Relaxed crystal structures

Er2HfS5 (Pnma), relaxed in HSE06:
{"group": "Pnma", "cell": {"a": 11.473, "b": 7.653, "c": 7.194}, "sites": [["Er", "8d", 0.1793, 0.003, 0.0192], ["Hf", "4c", 0.4949, 0.25, 0.0755], ["S", "4c", 0.2079, 0.25, 0.3079], ["S", "4c", 0.3192, 0.25, 0.8301], ["S", "4c", 0.497, 0.25, 0.4476], ["S", "8d", 0.0957, 0.0364, 0.6599]]}

Y2Se3 (Fddd), relaxed in HSE06:
{"group": "Fddd", "origin": 2, "cell": {"a": 8.238, "b": 11.522, "c": 24.486}, "sites": [["Y", "16g", 0.125, 0.125, 0.041], ["Y", "16g", 0.125, 0.125, 0.3782], ["Se", "16e", 0.3651, 0.125, 0.125], ["Se", "32h", 0.1156, 0.3713, 0.2056]]}

Y2Se3 (Ia-3), relaxed in HSE06:
{"group": "Ia-3", "cell": {"a": 13.24}, "sites": [["Y", "8b", 0.25, 0.25, 0.25], ["Y", "24d", 0.9498, 0, 0.25], ["Se", "48e", 0.3937, 0.1618, 0.3837]]}

HfSe2S (P21/m), relaxed in HSEsol:
{"group": "P2_1/m", "cell": {"a": 5.204, "b": 3.65, "c": 9.414, "beta": 97.59}, "sites": [["Hf", "2e", 0.2158, 0.25, 0.3557], ["Se", "2e", 0.0516, 0.25, 0.8192], ["Se", "2e", 0.6037, 0.25, 0.8211], ["S", "2e", 0.7383, 0.25, 0.4513]]}

Y2Te5O13 (P-1), relaxed in HSE06:
{"group": "P-1", "cell": {"a": 6.992, "b": 8.763, "c": 10.778, "alpha": 88.67, "beta": 87.1, "gamma": 74.85}, "sites": [["Y", "2i", -0.0012, 0.2595, 0.261], ["Y", "2i", 0.4468, 0.4751, 0.3222], ["Te", "2i", 0.1201, 0.353, 0.6087], ["Te", "2i", 0.1522, 0.8052, 0.1474], ["Te", "2i", 0.2725, 0.3954, 0.9939], ["Te", "2i", 0.2924, 0.8732, 0.4794], ["Te", "2i", 0.4435, 0.8946, 0.7976], ["O", "2i", 0.0463, 0.3517, 0.0684], ["O", "2i", 0.0631, 0.0141, 0.1956], ["O", "2i", 0.0628, 0.2655, 0.7724], ["O", "2i", 0.0639, 0.8187, 0.5402], ["O", "2i", 0.1249, 0.4959, 0.3976], ["O", "2i", 0.2313, 0.4955, 0.685], ["O", "2i", 0.3179, 0.7331, 0.7838], ["O", "2i", 0.3276, 0.7401, 0.2737], ["O", "2i", 0.3251, 0.2293, 0.2784], ["O", "2i", 0.3325, 0.5142, 0.1206], ["O", "2i", 0.3521, 0.9726, 0.6238], ["O", "2i", 0.4572, 0.2, 0.0293], ["O", "2i", 0.4647, 0.67, 0.4998]]}
